Relaxed structures from a DFT study of the etch step (*O)SiF3 + CHF3(g) → *OCHF2 + SiF4(g) (CHF3 breaking the last Si-O back bond; once the site has reacted with 1 HF) on amorphous SiO2 with 4.1 F per nm²

They can include metastable forms, forms that only their symmetry keeps from distorting, and reference structures, such as a clean host or a free molecule. Many lattices were held, and may come from another functional. Learned potentials proposed many of the starting structures, and made any amorphous part.

A slab (1 C, 6 F, 8 H, 54 O and 28 Si atoms), relaxed in r2SCAN+rVV10 with the first 34 atoms held:
97
Lattice="12.0481 0 0 -0.1842 12.0409 0 0 0 27.5" pbc="T T F"
H 6.495 8.504 6
H 1.397 2.37 6.221
H 5.891 4.253 6.189
H 11.44 11.547 6.236
O 0.269 11.59 6.618
O 0.771 2.226 6.933
O 8.161 3.645 7.092
H 10.634 4.226 7.212
Si 6.606 3.958 7.436
Si 6.571 8.685 7.449
Si 0.771 0.764 7.654
O 7.192 10.182 7.744
H 2.94 4.14 7.884
Si 9.444 3.98 8.027
O 5.941 2.668 8.148
O 7.549 7.546 8.092
O 5.076 8.57 8.086
O 2.237 0.405 8.21
O 6.488 5.182 8.481
O 9.145 0.083 8.704
O 11.695 0.874 8.784
O 9.067 5.368 8.81
O 3.884 10.753 8.875
O 9.703 2.679 8.951
Si 7.654 6.183 8.968
Si 7.948 10.878 9
Si 3.326 0.06 9.346
Si 10.2 1.178 9.301
Si 4.285 9.267 9.312
O 8.806 9.659 9.647
O 2.968 8.441 9.835
O 6.863 11.426 10.101
O 5.329 9.28 10.562
O 2.308 11.819 10.685
Si 3.013 4.295 9.33
O 2.996 5.89 9.474
O 4.472 1.164 9.661
Si 5.36 2.517 9.662
O 4.385 3.75 9.991
O 1.808 3.574 10.143
O 7.294 6.481 10.5
Si 2.839 7.026 10.581
O 6.543 2.623 10.782
O 10.349 1.112 10.904
Si 9.169 9.462 11.228
O 1.387 6.797 11.283
O 10.649 10.005 11.518
O 11.738 3.299 11.552
O 4.116 7.037 11.592
Si 1.311 3.313 11.666
O 8.997 7.947 11.741
Si 7.107 11.501 11.709
O 9.053 3.214 11.768
Si 10.467 2.38 11.912
Si 4.981 8.388 11.923
O 7.982 0.875 12.044
Si 7.619 2.445 11.975
Si 7.658 7.047 11.968
Si 1.992 0.28 12.135
O 8.132 10.34 12.102
O 1.947 1.914 12.219
O 0.31 11.797 12.35
O 6.405 7.926 12.535
O 1.726 4.58 12.623
Si 1.177 6.114 12.747
O 5.851 11.401 12.733
H 8.593 5.202 12.824
Si 11.395 10.601 12.82
O 4.023 9.266 12.884
O 7.918 5.862 13.024
O 2.738 11.607 13.255
O 10.719 1.85 13.404
O 11.722 6.076 13.4
O 0.202 9.354 13.392
O 7.131 2.828 13.472
O 1.931 7.191 13.718
O 10.346 11.273 13.879
Si 3.366 10.282 13.962
Si 1.141 8.474 14.378
Si 5.896 11.421 14.377
Si 10.269 0.728 14.466
Si 7.387 1.95 14.822
F 9.512 4.262 14.823
O 6.191 0.876 14.946
O 8.749 1.081 14.871
O 2.285 9.492 14.883
F 7.123 10.56 14.857
O 4.543 10.777 14.941
Si 11.493 6.349 15.005
O 9.909 6.397 15.364
O 0.116 7.768 15.432
H 8.091 5.51 15.521
C 9.15 5.307 15.66
F 11.162 0.874 15.75
F 0.141 5.182 15.798
F 7.311 2.936 16.037
F 9.397 4.883 16.912

A slab (1 C, 6 F, 8 H, 54 O and 28 Si atoms), relaxed in r2SCAN+rVV10 with the first 34 atoms held:
97
Lattice="12.0481 0 0 -0.1842 12.0409 0 0 0 27.5" pbc="T T F"
H 6.495 8.504 6
H 1.397 2.37 6.221
H 5.891 4.253 6.189
H 11.44 11.547 6.235
O 0.269 11.591 6.618
O 0.771 2.226 6.933
O 8.161 3.645 7.092
H 10.633 4.226 7.212
Si 6.606 3.958 7.436
Si 6.571 8.685 7.449
Si 0.771 0.764 7.654
O 7.192 10.182 7.743
H 2.94 4.14 7.884
Si 9.444 3.98 8.027
O 5.941 2.668 8.148
O 7.549 7.546 8.092
O 5.076 8.57 8.086
O 2.237 0.405 8.21
O 6.488 5.182 8.481
O 9.145 0.083 8.704
O 11.695 0.874 8.784
O 9.067 5.368 8.81
O 3.884 10.753 8.875
O 9.703 2.679 8.951
Si 7.654 6.183 8.968
Si 7.948 10.878 9
Si 3.326 0.06 9.347
Si 10.2 1.178 9.301
Si 4.285 9.267 9.312
O 8.806 9.659 9.647
O 2.968 8.441 9.835
O 6.863 11.426 10.101
O 5.329 9.28 10.562
O 2.308 11.819 10.685
Si 3.016 4.3 9.332
O 3.003 5.894 9.476
O 4.471 1.165 9.662
Si 5.361 2.517 9.663
O 4.387 3.751 9.99
O 1.812 3.593 10.16
O 7.265 6.492 10.488
Si 2.839 7.028 10.585
O 6.54 2.617 10.792
O 10.349 1.101 10.903
Si 9.169 9.444 11.226
O 1.39 6.796 11.288
O 11.727 3.295 11.54
O 10.656 9.967 11.523
O 4.115 7.043 11.598
Si 1.297 3.321 11.674
O 8.982 7.927 11.727
Si 7.117 11.497 11.708
O 9.056 3.207 11.771
Si 10.466 2.368 11.908
Si 4.98 8.394 11.925
O 7.993 0.87 12.039
Si 7.622 2.439 11.981
Si 7.638 7.036 11.961
Si 1.991 0.282 12.134
O 8.14 10.332 12.1
O 1.931 1.917 12.22
O 0.314 11.778 12.344
O 6.402 7.935 12.541
O 1.673 4.585 12.653
O 5.868 11.406 12.743
H 8.57 5.211 12.85
Si 1.161 6.134 12.76
Si 11.412 10.572 12.815
O 4.028 9.283 12.88
O 7.843 5.826 12.995
O 2.745 11.623 13.258
O 10.726 1.84 13.401
O 11.691 6.159 13.373
O 0.233 9.335 13.389
O 7.156 2.812 13.487
O 1.956 7.187 13.72
O 10.361 11.245 13.872
Si 3.38 10.3 13.96
Si 1.183 8.472 14.388
Si 5.914 11.421 14.386
Si 10.292 0.701 14.457
O 9.709 7.236 14.682
Si 7.42 1.938 14.837
O 8.774 1.051 14.867
Si 11.206 6.639 14.865
O 2.312 9.504 14.889
F 7.13 10.535 14.861
O 4.556 10.789 14.944
O 6.223 0.867 14.974
H 7.915 7.98 15.249
O 0.17 7.775 15.45
C 8.743 7.385 15.637
F 11.197 0.85 15.731
F 11.206 5.401 15.829
F 7.403 2.927 16.045
F 8.295 6.178 16.044
F 9.267 7.997 16.733
